Relaxed surfaces of Mn3Fe2Si3 (P63/mcm)

Miller indices refer to the conventional cell with roughly a = 6.8 Å, c = 4.7 Å. A slab's termination, or an adsorbate's site, needn't be the most stable one. Unless it was free, the lattice is the bulk crystal's, which may come from another functional.

A (0001) slab with N added as an adsorbate (8 Fe, 12 Mn, 1 N and 12 Si atoms, net moment 44.7 μB), relaxed in RPBE with the first 17 atoms held:
33
Lattice="6.9414 0 0 -3.4707 6.0115 0 0 0 23.7733" pbc="T T F"
Fe 3.471 2.004 6.041
Si 1.365 2.418 7.003
Si -2.06 3.62 7.003
Si 0.694 5.985 7.003
Mn 1.688 0.015 7.238
Mn 6.084 1.454 7.238
Mn 2.64 4.542 7.238
Fe 0 4.008 8.076
Fe 3.471 2.004 8.336
Mn 0.832 1.445 9.455
Si -1.39 2.426 9.469
Si 2.064 3.594 9.469
Mn -2.635 4.568 9.455
Si -0.674 6.002 9.469
Mn 1.803 6.009 9.455
Fe 0 4.008 10.549
Fe 3.471 2.004 10.724
Si 4.154 0.019 11.818
Mn -0.834 1.451 11.795
Si 1.41 2.404 11.818
Si 4.848 3.588 11.819
Mn 2.631 4.563 11.795
Mn -1.797 6.008 11.795
Fe 0 4.008 12.907
Fe 3.47 2.003 13.216
Mn 0.76 1.398 14.117
Mn -2.64 4.653 14.117
Mn 1.879 5.969 14.117
Si 2.864 0.008 14.162
Si 5.501 2.474 14.16
Si 2.047 3.526 14.161
N 0 0 14.996
Fe -0.001 4.004 15.196

A (0001) slab (8 Fe, 12 Mn and 12 Si atoms, net moment 48.2 μB), relaxed in RPBE with the first 17 atoms held:
32
Lattice="6.9414 0 0 -3.4707 6.0115 0 0 0 23.7733" pbc="T T F"
Fe 3.471 2.004 6.041
Si 1.365 2.418 7.003
Si -2.06 3.62 7.003
Si 0.694 5.985 7.003
Mn 1.688 0.015 7.238
Mn 6.084 1.454 7.238
Mn 2.64 4.542 7.238
Fe 0 4.008 8.076
Fe 3.471 2.004 8.336
Mn 0.832 1.445 9.455
Si -1.39 2.426 9.469
Si 2.064 3.594 9.469
Mn -2.635 4.568 9.455
Si -0.674 6.002 9.469
Mn 1.803 6.009 9.455
Fe 0 4.008 10.549
Fe 3.471 2.004 10.724
Mn 1.667 0.003 11.821
Si 4.144 0.008 11.807
Mn 6.105 1.443 11.822
Si 1.406 2.419 11.807
Si 4.862 3.585 11.806
Mn 2.639 4.567 11.822
Fe 0 4.007 12.94
Fe 3.472 2.005 13.2
Mn 0.842 1.486 14.037
Mn -2.605 4.541 14.037
Mn 1.764 5.999 14.037
Si 2.768 0.026 14.273
Si 5.538 2.386 14.275
Si 2.108 3.604 14.274
Fe 0.001 4.012 15.235
